Relaxed structures: amorphous SiO2/HfO2 with an oxide layer of 75% Eu and 25% P

Each slab has the added oxide between SiO2 below and HfO2 above. Learned potentials melted, quenched and relaxed it. DFT then relaxed only its middle, for up to 12 steps.

A slab (Eu6Hf24O110P2Si24), relaxed in r2SCAN:
166
Lattice="10.5 0 0 0 10.5 0 0 0 29" pbc="T T F"
O 0.204 5.249 5.073
O 2.096 7.242 5.206
O 9.776 2.42 5.328
O 10 7.893 5.429
O 7.37 8.236 5.411
O 7.091 1.838 5.474
O 4.869 7.239 5.542
O 8.949 10.359 5.537
Si 0.604 6.722 5.694
Si 10.411 3.842 5.91
Si 8.625 1.405 5.96
Si 8.78 8.806 6.01
O 4.255 3.054 6.078
Si 3.409 7.758 6.051
O 3.461 9.398 6.076
Si 6.324 7.329 6.264
Si 5.748 2.313 6.361
O 1.421 3.504 6.493
O 7.015 5.874 6.453
O 9.135 4.276 6.823
O 5.224 0.851 6.882
Si 2.862 2.906 7
Si 3.783 0.12 7.107
O 2.651 1.291 7.069
O 6.499 3.457 7.233
Si 7.624 4.631 7.277
O 0.657 6.54 7.311
O 3.221 7.095 7.529
O 8.755 1.414 7.603
O 6.136 8.044 7.728
O 8.639 8.682 7.659
Si 1.826 6.92 8.352
O 3.176 3.6 8.458
Si 7.291 8.768 8.618
O 3.758 9.966 8.568
O 7.843 4.937 8.841
O 7.026 10.352 8.866
O 1.576 8.394 9.021
Si 8.157 1.011 9.051
O 2.015 5.827 9.481
Si 2.448 9.682 9.5
O 7.431 2.317 9.638
O 1.431 0.441 9.686
Si 2.435 4.28 9.727
O 1.057 3.469 9.899
O 9.322 0.443 10.037
Si 7.722 3.856 10.071
O 7.384 8.045 10.069
Si 0.242 0.576 10.817
O 9.134 3.881 10.801
O 3.36 4.305 11.033
O 3.063 9.414 10.992
O 6.586 4.275 11.101
Si 0.124 3.504 11.237
O 0.204 1.934 11.702
O 4.498 2.058 11.732
Si 7.169 7.868 11.692
O 0.59 9.887 11.884
O 6.21 6.598 12.093
O 0.576 4.65 12.23
Eu 4.753 0.039 12.342
Si 3.933 3.434 12.267
Si 2.019 9.167 12.309
O 6.462 9.14 12.401
Si 6.424 5.032 12.536
O 1.769 7.626 12.473
O 8.557 7.703 12.502
Eu 10.457 6.628 12.725
O 5.025 4.332 13.11
O 2.643 3.135 13.294
O 2.898 9.881 13.428
O 7.684 4.893 13.516
O 4.955 0.702 14.444
O 7.725 0.772 14.41
P 1.766 2.854 14.549
O 0.31 3.278 14.519
Eu 7.163 8.61 14.731
O 1.774 1.37 14.873
O 10.428 6.998 15.029
O 4.824 8.401 15.063
Si 6.353 1.036 15.217
Eu 8.892 4.983 15.35
Eu 9.79 1.191 15.544
O 1.159 9.233 15.483
O 4.616 5.731 15.557
O 2.475 3.645 15.673
O 9.261 9.158 15.659
Eu 3.235 10.166 15.709
O 6.072 2.556 15.808
O 7.498 6.7 15.913
P 0.028 8.316 15.864
O 8.625 2.975 16.076
Si 4.437 7.234 16.099
Hf 4.521 3.86 16.194
O 6.441 10.239 16.279
O 2.925 7.531 16.672
O 3.716 2.077 17.276
O 0.208 7.829 17.363
O 0.712 1.561 17.516
O 5.343 7.562 17.484
O 8.67 0.987 17.573
O 5.847 4.475 17.629
Hf 7.469 2.949 17.707
O 0.666 4.758 17.724
O 3.253 4.784 17.734
O 8.385 4.888 17.66
Hf 1.945 3.06 18.004
Hf 1.883 6.404 18.01
Hf 7.202 6.517 17.953
O 8.027 8.341 17.981
O 6.2 1.409 18.187
Hf 7.26 10.178 18.207
O 3.688 9.996 18.477
Hf 10.029 1.174 19.195
Hf 4.5 1.348 19.15
Hf 9.753 4.761 19.25
Hf 4.484 8.314 19.242
O 8.742 2.953 19.263
Hf 4.613 4.704 19.337
Hf 9.696 8.332 19.309
O 3.298 6.698 19.378
O 8.665 6.501 19.481
O 3.303 2.98 19.554
O 0.661 6.584 19.648
O 8.674 10.099 19.648
O 0.7 3.009 19.695
O 5.899 6.435 19.665
O 5.903 9.819 19.709
O 0.626 9.941 19.659
O 5.846 3.154 19.784
O 4.739 1.259 21.347
O 9.99 1.26 21.346
O 4.739 4.759 21.349
O 9.989 4.758 21.343
O 4.739 8.258 21.345
O 9.988 8.264 21.345
O 2.018 1.263 21.54
O 7.268 1.256 21.546
O 2.018 4.762 21.542
O 7.266 4.755 21.542
O 2.017 8.264 21.537
O 7.267 8.26 21.544
Hf 0.903 3.012 21.828
Hf 6.152 3.006 21.832
Hf 0.903 6.513 21.826
Hf 6.153 6.507 21.83
Hf 0.9 10.013 21.826
Hf 6.152 10.008 21.831
Hf 3.487 1.26 22.932
Hf 8.74 1.258 22.934
Hf 3.489 4.761 22.933
Hf 8.74 4.757 22.929
Hf 3.487 8.261 22.929
Hf 8.739 8.261 22.931
O 4.784 3.008 23.305
O 10.035 3.011 23.302
O 4.785 6.512 23.305
O 10.036 6.513 23.299
O 4.778 10.008 23.299
O 10.031 10.013 23.301
O 2.342 3.012 23.357
O 7.593 3.009 23.359
O 2.343 6.513 23.352
O 7.595 6.507 23.354
O 2.336 10.012 23.356
O 7.588 10.009 23.364

A slab (Eu6Hf24O110P2Si24), relaxed in r2SCAN:
166
Lattice="10.5 0 0 0 10.5 0 0 0 29" pbc="T T F"
O 5.003 0.852 5.047
O 7.592 0.254 5.056
O 8.409 8.034 5.061
O 2.281 0.068 5.333
O 10.147 10.115 5.282
O 7.334 5.437 5.434
O 4.732 4.597 5.496
O 6.743 2.852 5.602
Si 8.635 9.6 5.584
Si 6.46 1.243 5.716
Si 3.574 0.929 5.845
O 3.147 2.494 5.8
O 2.041 4.934 5.77
O 9.927 5.965 5.867
Si 8.407 6.592 5.892
Si 6.264 4.363 6.051
Si 3.355 4.049 6.185
Si 0.918 10.482 6.231
Si 0.693 5.272 6.637
O 0.814 1.424 6.953
O 8.428 9.501 7.193
O 3.861 0.274 7.32
O 6.341 0.931 7.309
O 0.218 3.897 7.302
O 7.872 6.981 7.384
O 0.94 9.397 7.435
O 5.873 8.886 7.5
O 6.105 4.55 7.683
O 3.555 4.084 7.81
O 1.153 6.205 7.865
Si 7.405 8.448 7.888
Si 0.314 2.493 8.043
Si 5.293 10.36 7.961
O 9.287 2.164 8.436
Si 4.897 4.13 8.724
Si 0.663 9.373 9.042
O 1.291 2.68 9.345
Si 0.625 6.261 9.425
O 7.802 8.598 9.425
O 9.914 10.332 9.39
O 5.199 10.434 9.544
O 0.402 7.864 9.586
O 5.387 2.961 9.742
Si 9.112 1.171 9.794
O 4.514 5.283 9.779
O 1.937 9.869 9.915
O 9.673 5.739 10.043
O 7.527 0.988 10.136
O 5.644 7.469 10.108
O 1.69 5.232 10.163
O 3.072 7.557 10.175
Si 1.76 3.659 10.581
Si 4.342 6.647 10.607
Si 6.181 0.344 10.732
Si 6.978 8.072 10.67
Si 2.582 8.865 11.034
O 3.233 3.143 11.139
O 9.7 1.643 11.226
Si 4.847 2.956 11.299
O 6.622 9.463 11.534
Si 9.03 5.905 11.558
O 7.806 7.086 11.615
O 5.342 1.369 11.721
O 3.779 9.531 11.836
O 0.8 3.522 11.861
O 8.354 4.585 12.115
O 4.354 6.426 12.171
O 1.488 8.433 12.156
Si 0.208 2.095 12.438
O 10.169 6.582 12.514
O 5.4 3.715 12.6
O 9.406 9.129 12.72
O 1.483 1.192 12.818
Si 0.101 8.12 12.894
Eu 3.559 0.538 13.299
Eu 7.603 3.271 13.629
Eu 7.421 8.849 13.627
O 9.786 2.508 13.736
Eu 4.025 5.404 14.01
O 5.517 9.9 14.368
O 0.42 8.14 14.534
O 7.122 7.071 14.845
O 2.948 3.641 14.939
O 2.338 6.555 14.876
O 8.032 10.49 14.991
O 7.947 4.721 15.196
O 5.927 2.155 15.508
O 0.77 0.736 15.634
O 3.55 0.91 15.554
Eu 0.64 3.046 15.593
O 5.567 5.273 15.632
P 1.453 7.57 15.555
P 7.025 5.823 15.728
Hf 6.176 0.242 15.983
O 2.309 8.759 16.034
Hf 4.096 2.718 16.223
Hf 9.455 0.246 16.39
O 0.63 7.019 16.698
O 9.293 2.087 16.818
Hf 2.195 0.111 16.861
O 10.342 4.439 17.045
O 7.467 6.226 17.145
O 2.279 2.259 17.397
O 4.851 10.237 17.459
O 7.743 10.341 17.497
O 0.228 9.918 17.826
O 4.629 3.128 18.087
O 2.474 5.183 18.247
Hf 0.464 5.745 18.329
O 5.257 6.352 18.708
Eu 9.131 3.238 18.75
O 2.523 10.246 18.829
Hf 7.177 6.427 19.127
Hf 2.576 3.281 19.205
O 1.5 7.477 19.232
O 7.02 4.213 19.26
O 0.728 3.817 19.44
O 9.209 5.613 19.368
Hf 3.508 6.468 19.435
O 6.817 8.413 19.42
Hf 4.536 10.186 19.354
Hf 7.929 10.072 19.478
O 6.286 0.964 19.615
Hf 0.862 9.27 19.595
Hf 5.679 2.901 19.73
O 9.166 1.192 19.971
O 3.852 1.581 20.03
O 3.982 8.374 20.044
O 9.447 8.693 19.971
O 4.007 4.542 20.117
O 2.52 3.052 21.624
O 7.769 3.055 21.635
O 2.518 6.556 21.628
O 7.765 6.558 21.641
O 2.516 10.047 21.624
O 7.763 10.051 21.637
O 5.049 3.051 21.825
O 10.296 3.053 21.829
O 5.048 6.552 21.822
O 10.294 6.553 21.829
O 5.045 10.049 21.83
O 10.292 10.049 21.833
Hf 3.936 1.3 22.107
Hf 9.184 1.301 22.119
Hf 3.934 4.801 22.107
Hf 9.181 4.802 22.121
Hf 3.931 8.3 22.11
Hf 9.178 8.301 22.123
Hf 1.274 3.049 23.212
Hf 6.519 3.05 23.218
Hf 1.268 6.55 23.215
Hf 6.513 6.55 23.222
Hf 1.272 10.047 23.214
Hf 6.517 10.049 23.222
O 0.127 1.301 23.641
O 2.567 1.298 23.578
O 5.372 1.302 23.641
O 7.814 1.303 23.59
O 0.126 4.803 23.643
O 2.567 4.797 23.581
O 5.37 4.803 23.638
O 7.813 4.798 23.596
O 0.125 8.298 23.645
O 2.567 8.303 23.588
O 5.37 8.297 23.641
O 7.813 8.305 23.601

A slab (Eu6Hf24O110P2Si24), relaxed in r2SCAN:
166
Lattice="10.5 0 0 0 10.5 0 0 0 30" pbc="T T F"
O 1.678 7.81 5.304
O 2.26 10.498 5.536
O 1.025 2.388 5.746
O 1.518 5.007 5.801
O 9.948 6.637 5.769
O 4.038 8.484 5.956
O 7.526 5.428 6.075
Si 1.042 6.544 6.085
Si 2.509 8.99 6.062
Si 2.102 1.363 6.412
O 3.497 2.172 6.402
O 5.216 6.1 6.436
O 5.747 3.474 6.476
Si 0.705 3.779 6.521
O 9.637 4.157 6.495
O 5.687 0.768 6.562
Si 9.001 5.64 6.623
Si 6.244 4.941 6.922
Si 4.978 2.168 7.016
Si 4.938 7.596 6.964
O 6.199 8.6 7.236
O 2.074 9.091 7.614
O 1.365 6.654 7.684
Si 6.011 10.142 7.703
O 1.629 1.094 7.96
O 0.963 3.523 8.123
O 8.922 6.267 8.115
O 4.189 7.248 8.332
O 7.383 0.137 8.371
O 9.574 1.588 8.42
O 6.573 4.87 8.529
Si 1.471 7.997 8.61
O 4.911 2.234 8.659
O 4.709 10.22 8.729
Si 0.591 2.062 8.763
O 10.448 8.305 9.037
Si 8.236 1.189 9.239
O 7.349 2.518 9.283
Si 9.251 7.249 9.368
Si 4.744 0.997 9.752
Si 7.07 3.998 9.789
O 7.821 7.899 9.829
Si 3.953 7.392 9.911
O 2.418 7.927 9.946
O 0.664 2.005 10.37
O 8.493 4.406 10.399
O 5.208 8.233 10.517
O 8.517 0.587 10.705
O 3.463 1.042 10.74
O 9.882 6.502 10.665
O 5.959 0.872 10.842
O 3.992 6.034 10.77
O 5.92 4.146 10.9
Si 6.726 7.998 11.022
O 3.398 3.563 11.114
Si 4.5 4.689 11.444
Si 9.562 5.097 11.384
O 0.417 4.255 11.591
Si 7.245 0.355 11.691
Si 3.274 2.155 11.914
Si 0.485 2.636 11.869
O 6.796 6.713 11.995
O 7.078 9.249 11.99
O 1.838 2.128 12.623
O 9.754 2.288 12.812
O 8.842 5.293 12.82
O 4.429 2.096 13.076
O 4.614 4.715 13.094
O 7.533 0.836 13.176
Si 7.708 6.36 13.299
O 6.81 3.297 13.553
Si 5.24 3.338 13.781
O 8.473 7.583 14.022
Hf 8.481 2.631 14.319
O 6.858 5.793 14.541
Eu 8.004 9.7 14.609
O 10.24 10.178 14.792
O 4.984 3.361 15.404
O 9.213 4.061 15.406
O 7.744 1.366 15.719
O 1.372 8.508 15.893
P 0.077 9.356 16.015
Eu 5.401 5.538 16.084
Eu 8.841 6.104 16.073
O 6.042 9.736 16.085
O 9.371 8.457 16.317
Eu 5.747 1.544 16.653
O 4.248 7.973 16.701
O 6.679 7.465 16.788
P 5.644 8.552 16.987
O 0.538 6.147 17.179
O 0.258 10.274 17.247
O 7.162 4.882 17.29
O 3.404 5.539 17.302
Hf 2.155 7.24 17.273
O 3.903 0.537 17.405
O 5.665 9.048 18.492
O 2.058 8.836 18.721
O 6.121 1.043 18.878
Hf 3.544 10.254 19.037
O 5.329 3.84 19.124
Eu 0.43 4.964 19.119
O 8.915 6.033 19.139
O 8.997 8.814 19.11
O 9.04 0.849 19.206
O 1.83 0.871 19.217
Hf 7.088 5.016 19.217
Hf 3.813 5.13 19.216
O 5.507 6.394 19.213
Hf 0.205 10.032 19.204
O 2.139 6.434 19.257
Hf 7.401 10.076 19.424
O 2.599 3.66 19.782
O 7.71 3.342 20.205
O 0.133 3.105 20.342
Eu 5.656 2.274 20.63
Hf 9.028 7.394 20.61
O 3.851 8.593 20.605
Hf 1.875 2.084 20.738
O 0.339 8.536 20.688
O 7.175 8.535 20.749
Hf 9.059 2.028 20.796
O 3.733 0.986 20.943
Hf 5.502 7.459 20.884
Hf 2.066 7.598 20.859
O 0.278 6.083 21.126
O 0.253 0.699 21.171
O 7.338 0.712 21.154
O 3.804 6.021 21.173
O 7.239 6.04 21.15
O 2.027 4.168 22.73
O 5.529 4.168 22.731
O 9.029 4.17 22.733
O 2.029 9.418 22.719
O 5.526 9.421 22.719
O 9.029 9.423 22.717
O 2.028 1.444 22.913
O 5.528 1.445 22.917
O 9.028 1.449 22.915
O 2.029 6.692 22.924
O 5.529 6.693 22.923
O 9.029 6.695 22.913
Hf 0.277 0.33 23.201
Hf 3.777 0.328 23.199
Hf 7.278 0.331 23.2
Hf 0.278 5.578 23.214
Hf 3.778 5.578 23.215
Hf 7.279 5.577 23.215
Hf 2.028 2.91 24.309
Hf 5.528 2.91 24.311
Hf 9.029 2.911 24.313
Hf 2.029 8.166 24.306
Hf 5.529 8.167 24.305
Hf 9.029 8.165 24.3
O 0.278 1.761 24.732
O 3.776 1.762 24.73
O 7.278 1.761 24.733
O 0.279 4.204 24.686
O 3.777 4.204 24.684
O 7.277 4.203 24.687
O 0.274 7.016 24.735
O 3.779 7.017 24.738
O 7.282 7.018 24.735
O 0.277 9.456 24.672
O 3.776 9.457 24.673
O 7.275 9.456 24.669

A slab (Eu6Hf24O110P2Si24), relaxed in r2SCAN:
166
Lattice="10.5 0 0 0 10.5 0 0 0 30" pbc="T T F"
O 0.426 2.668 5.401
O 3.056 2.138 5.523
O 5.72 2.302 5.466
O 8.345 2.953 5.554
O 6.562 4.777 6.032
Si 6.883 3.196 6.161
Si 4.426 1.811 6.314
Si 9.728 3.36 6.262
Si 1.737 2.535 6.357
O 10.031 4.957 6.387
O 4.343 6.039 6.356
O 3.531 8.483 6.434
O 1.696 6.511 6.535
O 4.562 0.267 6.691
Si 3.181 6.99 6.936
O 1.871 3.975 7.125
Si 5.746 5.693 7.081
Si 0.891 5.282 7.227
O 1.403 1.349 7.433
O 6.633 6.939 7.569
Si 4.098 9.515 7.557
O 4.299 2.592 7.737
O 6.863 2.815 7.756
O 9.836 2.84 7.816
O 9.449 0.381 8.291
Si 0.095 1.511 8.389
O 5.412 4.876 8.442
O 5.341 8.984 8.446
Si 5.512 3.273 8.556
O 3.284 7.019 8.571
O 7.892 8.933 8.618
O 2.936 9.624 8.709
O 0.522 5.616 8.765
Si 6.588 8.017 8.773
Si 8.115 10.462 9.193
O 6.824 0.793 9.335
Si 2.667 8.219 9.505
O 0.604 1.758 9.918
O 1.151 7.8 9.983
O 6.703 7.117 10.111
O 5.627 3.109 10.185
Si 0.438 6.343 10.18
O 9.379 6.409 10.636
O 8.807 10.415 10.77
O 3.457 8.469 10.894
Si 7.795 6.405 11.052
O 1.351 5.485 11.289
Si 1.065 1.535 11.428
Si 6.629 3.398 11.406
O 7.292 4.895 11.384
O 2.005 0.227 11.596
O 7.893 2.398 11.605
Si 8.704 1.034 11.892
O 1.763 2.912 11.985
Si 3.074 9.565 12.002
O 10.254 1.381 12.411
Si 1.862 4.457 12.411
O 7.708 7.354 12.372
O 4.328 10.169 12.734
O 5.713 3.265 12.786
O 3.38 4.599 13.087
O 2.276 8.499 13.098
O 8.111 0.489 13.321
O 0.943 4.896 13.739
Si 4.473 3.506 13.779
Si 7.13 7.404 13.84
O 5.851 6.503 14.187
O 6.778 8.965 14.308
O 3.774 2.158 14.377
P 2.272 8.797 14.616
Si 7.901 10.101 14.613
Eu 4.824 0.161 14.738
O 8.279 6.854 14.832
O 1.88 10.237 14.794
O 3.729 8.648 15.149
O 4.886 4.22 15.194
Eu 3.899 6.319 15.223
P 0.885 4.574 15.265
O 1.467 7.73 15.342
O 9.269 9.562 15.255
O 0.825 3.058 15.389
Eu 0.177 0.973 15.484
O 7.012 0.587 15.621
O 7.648 3.163 15.949
Eu 7.02 5.249 15.916
O 10.249 5.319 15.886
O 2.22 4.923 15.973
Eu 9.806 7.543 16.28
Eu 3.176 2.694 16.636
Si 7.554 1.781 16.68
O 4.751 1.042 16.884
O 9.001 1.107 17.035
O 5.205 6.105 17.013
O 1.657 1.076 17.09
O 8.17 6.538 17.436
O 6.956 1.847 18.231
O 0.08 7.017 18.644
O 3.35 4.434 18.716
O 10.382 9.719 18.717
Hf 5.112 0.619 18.785
O 3.382 1.847 18.825
O 3.295 6.981 18.85
O 3.468 9.806 18.828
O 6.941 9.886 18.811
O 10.493 4.513 18.913
O 6.917 4.745 18.872
Hf 4.984 5.757 18.911
Hf 8.762 0.594 19.046
O 10.458 1.699 19.048
Hf 1.693 0.641 19.057
Hf 8.838 5.77 19.076
Hf 1.668 5.84 19.252
O 5.453 7.352 20.04
O 8.567 7.37 20.249
O 5.318 2.061 20.29
Hf 6.904 3.31 20.317
Hf 3.444 8.472 20.277
Hf 10.441 8.454 20.262
O 8.502 2.082 20.416
Hf 10.426 3.137 20.387
Hf 3.453 3.158 20.361
Hf 6.924 8.657 20.37
O 1.736 2.065 20.63
O 1.626 7.284 20.642
O 1.672 9.777 20.72
O 1.744 4.572 20.82
O 5.111 4.579 20.768
O 8.691 4.564 20.819
O 5.17 9.793 20.795
O 8.746 9.848 20.777
O 3.442 3.416 22.437
O 6.95 3.413 22.441
O 10.44 3.415 22.44
O 3.441 8.668 22.43
O 6.945 8.662 22.432
O 10.44 8.667 22.43
O 3.444 0.694 22.626
O 6.943 0.69 22.621
O 10.44 0.694 22.624
O 3.439 5.94 22.633
O 6.942 5.94 22.633
O 10.438 5.941 22.632
Hf 1.687 4.826 22.923
Hf 5.19 4.828 22.924
Hf 8.69 4.823 22.927
Hf 1.69 10.079 22.91
Hf 5.192 10.077 22.914
Hf 8.691 10.073 22.91
Hf 3.443 2.162 24.019
Hf 6.943 2.155 24.019
Hf 10.44 2.158 24.02
Hf 3.438 7.416 24.017
Hf 6.941 7.413 24.019
Hf 10.439 7.415 24.016
O 1.69 1.012 24.439
O 5.195 1.012 24.442
O 8.689 1.007 24.44
O 1.692 3.453 24.394
O 5.19 3.454 24.394
O 8.691 3.45 24.402
O 1.687 6.266 24.447
O 5.19 6.268 24.446
O 8.688 6.264 24.449
O 1.687 8.707 24.382
O 5.187 8.708 24.388
O 8.691 8.705 24.388

A slab (Eu6Hf24O110P2Si24), relaxed in r2SCAN:
166
Lattice="10.5 0 0 0 10.5 0 0 0 30" pbc="T T F"
O 8.34 2.939 5.358
O 9.342 5.638 5.598
O 2.795 9.296 5.789
O 4.373 0.968 5.946
O 0.24 7.899 5.922
O 0.444 3.66 5.957
Si 9.357 4.074 6.044
O 2.63 5.498 6.063
O 7.881 7.636 6.319
O 5.598 9.187 6.369
O 5.832 3.13 6.487
Si 9.432 7.019 6.465
Si 4.148 9.952 6.494
O 2.979 3.093 6.563
Si 1.805 4.212 6.688
O 5.072 6.774 6.656
Si 1.552 8.604 6.661
Si 4.413 2.364 6.795
Si 7.42 2.819 6.767
Si 6.339 7.835 6.933
Si 3.541 6.37 7.111
O 8.438 3.956 7.442
O 2.469 7.542 7.526
O 0.802 9.751 7.525
O 7.462 1.465 7.7
O 9.897 6.681 8.006
O 1.189 4.68 8.145
O 3.784 10.035 8.086
O 4.423 2.023 8.383
O 3.766 5.393 8.386
O 6.7 7.83 8.51
Si 0.62 0.262 8.764
O 9.77 1.144 8.751
O 1.883 1.278 8.765
Si 3.447 0.871 8.948
Si 0.252 5.694 9.006
Si 8.202 1.289 9.154
O 7.805 2.638 9.921
O 9.661 4.911 9.933
Si 4.179 5.46 9.973
O 5.733 5.894 10.011
Si 6.591 7.26 10.028
O 1.061 6.526 10.111
O 0.72 9.862 10.09
O 7.983 0.055 10.209
O 3.739 0.57 10.476
O 3.965 4.001 10.634
O 8.006 6.842 10.714
O 3.423 6.597 10.897
O 5.829 8.408 10.899
Si 8.837 5.515 11.201
Si 7.486 2.862 11.492
Si 1.91 6.803 11.452
Si 0.826 9.708 11.68
Si 8.374 0.126 11.813
O 5.928 2.624 11.768
O 7.88 4.374 11.831
O 1.468 8.264 11.977
Si 3.428 0.658 12.05
Si 4.527 3.402 12.068
O 9.812 9.976 12.227
O 8.346 1.694 12.262
Si 5.776 9.13 12.336
O 1.887 0.23 12.369
O 9.826 5.901 12.403
O 3.564 2.175 12.563
O 7.2 9.849 12.588
O 4.519 10.1 12.637
O 1.819 5.918 12.85
O 4.656 4.579 13.103
O 5.646 7.947 13.478
Si 0.356 5.469 13.604
O 0.483 3.974 14.116
Eu 3.907 5.95 14.568
O 10.482 6.49 14.83
O 7.456 7.266 15.019
P 6.193 8.11 14.983
O 6.54 9.558 15.249
O 6.637 2.4 15.731
O 2.168 8.191 15.71
O 5.063 7.542 15.794
O 5.095 4.494 15.96
O 2.402 5.218 15.997
Eu 1.183 3.222 16.143
Hf 8.808 6.397 16.237
O 2.569 1.465 16.326
O 7.547 4.709 16.283
Eu 7.693 0.536 16.401
P 6.368 3.752 16.398
Eu 1.409 10.166 16.412
O 9.898 1.227 16.596
Hf 1.31 6.75 16.631
O 10.217 5.062 16.846
O 9.917 8.086 16.751
O 6 3.36 17.882
Eu 4.208 1.412 18.102
O 5.743 10.086 18.093
O 2.966 6.94 18.23
O 3.073 3.299 18.343
O 8.42 6.586 18.294
O 3.009 9.945 18.255
O 0.499 3.121 18.407
Eu 4.396 5.083 18.353
O 5.715 6.912 18.369
O 8.392 10.24 18.393
O 0.428 10.122 18.463
O 8.534 3.132 18.561
O 0.452 6.698 18.587
Hf 4.541 8.497 18.701
Hf 9.799 1.443 18.764
Hf 9.775 8.429 18.828
Hf 9.803 4.811 18.856
O 5.965 1.54 19.819
Hf 7.065 3.211 19.935
Hf 7.031 6.695 19.905
Hf 6.982 10.292 19.904
Hf 1.932 3.162 19.957
O 5.996 4.915 20.004
Hf 1.907 6.688 20.018
Hf 1.877 10.176 19.987
O 0.726 1.411 20.195
O 0.749 4.879 20.224
O 5.921 8.56 20.203
O 3.219 1.376 20.289
O 8.446 8.385 20.332
O 0.729 8.451 20.27
O 8.479 1.37 20.405
O 3.226 5.037 20.378
O 8.479 5.016 20.402
O 3.285 8.437 20.386
O 2.094 3.198 22.046
O 7.345 3.198 22.036
O 2.095 6.697 22.048
O 7.346 6.697 22.036
O 2.094 10.2 22.047
O 7.345 10.199 22.037
O 4.62 3.193 22.242
O 9.872 3.195 22.237
O 4.62 6.692 22.24
O 9.873 6.695 22.235
O 4.62 10.193 22.242
O 9.871 10.193 22.238
Hf 3.507 1.444 22.534
Hf 8.759 1.444 22.522
Hf 3.507 4.943 22.533
Hf 8.759 4.944 22.521
Hf 3.508 8.443 22.532
Hf 8.759 8.443 22.521
Hf 0.842 3.193 23.629
Hf 6.096 3.192 23.623
Hf 0.841 6.693 23.629
Hf 6.096 6.692 23.623
Hf 0.842 10.193 23.63
Hf 6.096 10.192 23.624
O 2.136 1.447 24.006
O 7.389 1.446 23.994
O 10.195 1.444 24.049
O 2.136 4.944 24.005
O 7.388 4.945 23.992
O 2.136 8.446 24.003
O 7.388 8.445 23.991
O 4.949 1.443 24.055
O 4.949 4.943 24.054
O 10.195 4.945 24.051
O 4.948 8.442 24.054
O 10.194 8.442 24.051
